Cu2ThBr6 (P-31m)

This crystal was modelled from Li2ThBr6 (P-31m; itself a constructed crystal) by replacing Li by Cu.

We optimised the atoms and lattice with plane-wave r2SCAN+D3(BJ) in our DFT code, keeping the symmetry. For comparison we relaxed it with the hybrid HSE06+D3(BJ) (our DFT code) and rVV10 (our DFT code).

Computing times, on virtual CPUs of a shared AMD EPYC server
Method | k-points | One run
r2SCAN+D3(BJ) (our DFT code) | 4×4×4 | 26 s on 1 CPU
rVV10 (our DFT code) | 4×4×4 | 22 s on 1 CPU
SCAN (VASP) | 4×4×4 | not given
DD-RSH-CAM (VASP) | 2×2×2 | not given
HSE06+D3(BJ) (our DFT code) | 3×3×3 | 48 s on 1 CPU
One run is the wall time to compute the 9-atom cell from scratch, at fixed geometry with those k-points, plus any analysis of its bands, orbitals and charges, which differs between methods. One run of DD-RSH-CAM (VASP) leaves out the run for its permittivity. Semilocal runs correct the energies, forces and stresses of HSE06+D3(BJ) (our DFT code) for a coarse k-mesh, and a single run's time leaves them out.

A machine-learned potential finds that this structure, once disturbed, distorts and gains at least 35 meV per atom. Spin-orbit coupling is left out of the properties listed below, though the crystal holds Th. The formation energy's elemental references include the Br2 molecule. HSE06+D3(BJ) (our DFT code): In tests on layered crystals, this functional made a layer's own lattice about 1% too small, and put the layers about 3% too close. The HSE06+D3(BJ) k-mesh is coarse, which can put its gap about 0.05 eV off.

The crystal is trigonal (P-31m). Its primitive cell in POSCAR format:
Cu2ThBr6
1.0
6.6798 0 0
-3.3399 5.7849 0
0 0 6.4379
Cu Br Th
2 6 1
Direct
0.3333 0.6667 0
0.6667 0.3333 0
0.3532 0 0.2477
0.6468 0 0.7523
0 0.3532 0.2477
0 0.6468 0.7523
0.6468 0.6468 0.2477
0.3532 0.3532 0.7523
0 0 0

Method | Band gap (eV) | Formation energy (eV/atom) | Volume per atom (Å³) | Harmonic-mean electron mass (m_e)
r2SCAN+D3(BJ) | 2.38 | −1.351 | 27.64 | n/a
HSE06+D3(BJ) | 3.65 | n/a | 26.72 | 0.452
rVV10 | 1.76 | −1.282 | 28.15 | 0.344

In r2SCAN+D3(BJ) the valence edge is mainly Cu d and Br p. The hybrid DD-RSH-CAM in the program VASP disagrees on the band gap, giving 5.02 eV. BEEF-vdW in the program VASP disagrees on the volume per atom, giving 30.92 Å³.

At 0 K, r2SCAN+D3(BJ) finds it unstable, with imaginary vibration at the zone centre (down to 35i cm⁻¹).